Relaxed structures from a DFT study of these cases:
- solid Pt(C10H5F7NO)2 (C10H5F7NO has SMILES [O-]C(=Cc1ccccn1)C(F)(F)C(F)(F)C(F)(F)F); molecular crystal, 2 formula units per primitive cell, hypothetical packing copied from the Pd analogue
- gaseous Pt(C10H5F7NO)2 (C10H5F7NO has SMILES [O-]C(=Cc1ccccn1)C(F)(F)C(F)(F)C(F)(F)F); 2 formula units per primitive cell, hypothetical packing copied from the Pd analogue

They can include metastable forms, forms that only their symmetry keeps from distorting, and reference structures, such as a clean host or a free molecule. Many lattices were held, and may come from another functional.

The crystal (Pt(C10H5F7NO)2), relaxed in rev-vdW-DF2 with the lattice free:
{"group": "P2_1/c", "cell": {"a": 14.133, "b": 5.846, "c": 14.449, "beta": 115.68}, "sites": [["C", "4e", 0.0166, 0.1849, 0.3832], ["C", "4e", 0.136, 0.2379, 0.4446], ["C", "4e", 0.2113, 0.1349, 0.4023], ["C", "4e", 0.3097, 0.6517, 0.7204], ["C", "4e", 0.3266, 0.1946, 0.468], ["C", "4e", 0.3548, 0.6926, 0.2997], ["C", "4e", 0.3629, 0.0526, 0.2243], ["C", "4e", 0.3889, 0.0422, 0.5405], ["C", "4e", 0.4605, 0.0861, 0.3052], ["C", "4e", 0.4943, 0.0801, 0.6168], ["F", "4e", 0.0026, 0.0405, 0.6137], ["F", "4e", 0.0196, 0.7491, 0.7157], ["F", "4e", 0.0372, 0.6982, 0.5735], ["F", "4e", 0.1475, 0.0298, 0.9505], ["F", "4e", 0.1657, 0.1543, 0.5423], ["F", "4e", 0.1798, 0.2155, 0.3036], ["F", "4e", 0.1966, 0.5981, 0.8969], ["H", "4e", 0.2333, 0.6895, 0.6575], ["H", "4e", 0.3145, 0.5354, 0.3018], ["H", "4e", 0.329, 0.1822, 0.1645], ["H", "4e", 0.3543, 0.6218, 0.045], ["H", "4e", 0.4941, 0.7408, 0.1894], ["N", "4e", 0.4493, 0.7271, 0.3812], ["O", "4e", 0.3504, 0.1022, 0.9466], ["Pt", "2b", 0.5, 0, 0]]}

A free molecule (20 C, 14 F, 10 H, 2 N, 2 O and 1 Pt atoms), relaxed in rev-vdW-DF2:
49
pbc="F F F"
H 3.682 -1.21 -4.48
H -3.722 1.244 4.496
H 2.324 0.936 -4.402
H -2.246 -0.825 4.496
H 3.529 -2.762 -2.532
H -3.636 2.741 2.502
H 2.785 -3.337 -0.469
H -2.901 3.302 0.439
H 0.85 1.334 -2.457
H -0.753 -1.213 2.564
F 3.614 -4.99 3.785
F 4.347 -3.216 4.849
F 2.238 -3.796 5.016
F -3.795 4.834 -3.81
F -4.192 3.033 -5
F -2.182 3.914 -4.986
F 0.711 -3.494 2.752
F 2.215 -4.515 1.474
F -0.719 3.579 -2.681
F -2.376 4.476 -1.504
F 2.669 -1.587 3.435
F 4.136 -2.726 2.214
F -2.448 1.563 -3.537
F -4.084 2.486 -2.349
O 0.756 -1.342 1.268
O -0.735 1.392 -1.226
C 3.034 -0.978 -3.633
C -3.058 1.021 3.66
C 2.285 0.202 -3.597
C -2.245 -0.118 3.667
C 2.946 -1.841 -2.56
C -3.008 1.851 2.561
C 2.154 -2.459 -0.342
C -2.225 2.455 0.337
C 1.465 0.44 -2.51
C -1.412 -0.349 2.589
C 2.116 -1.553 -1.45
C -2.157 1.574 1.464
C 1.553 -2.294 0.871
C -1.584 2.309 -0.858
N 1.345 -0.415 -1.461
N -1.335 0.473 1.509
C 3.293 -3.736 4.173
C -3.271 3.66 -4.226
C 1.841 -3.295 1.989
C -1.878 3.29 -1.992
C 2.981 -2.825 2.946
C -2.915 2.738 -3.02
Pt 0.008 0.029 0.025

A free molecule (20 C, 14 F, 10 H, 2 N, 2 O and 1 Pt atoms), relaxed in rev-vdW-DF2:
49
pbc="F F F"
H 4.343 -0.339 -4.117
H -3.815 1.964 4.185
H 2.298 1.085 -4.602
H -1.336 1.876 4.725
H 4.668 -1.172 -1.787
H -4.51 1.66 1.807
H 4.047 -1.355 0.403
H -4.061 1.312 -0.405
H 0.681 1.495 -2.773
H 0.258 1.395 2.894
F 0.398 -3.532 3.843
F 0.274 -1.35 4.047
F 0.245 -2.28 2.05
F -2.301 -2.324 -4.088
F -1.486 -1.539 -2.21
F -0.914 -0.622 -4.129
F 4.338 -1.202 2.745
F 2.764 -0.028 3.778
F -2.161 1.885 -3.7
F -4.149 1.784 -2.72
F 2.795 -2.595 4.487
F 2.741 -3.281 2.377
F -4.085 -0.858 -2.55
F -3.675 -0.114 -4.6
O 1.415 0.317 1.588
O -0.92 1.205 -1.524
C 3.614 -0.112 -3.338
C -3.072 1.778 3.408
C 2.487 0.671 -3.612
C -1.708 1.728 3.712
C 3.791 -0.58 -2.052
C -3.459 1.602 2.095
C 3.155 -0.741 0.298
C -2.981 1.276 -0.275
C 1.583 0.915 -2.596
C -0.808 1.47 2.695
C 2.858 -0.289 -1.03
C -2.508 1.366 1.075
C 2.491 -0.406 1.442
C -2.219 1.243 -1.407
N 1.73 0.433 -1.335
N -1.179 1.263 1.406
C 0.777 -2.354 3.291
C -1.929 -1.194 -3.439
C 2.984 -0.948 2.78
C -2.903 1.196 -2.77
C 2.332 -2.294 3.236
C -3.154 -0.238 -3.342
Pt 0.27 0.83 0.035
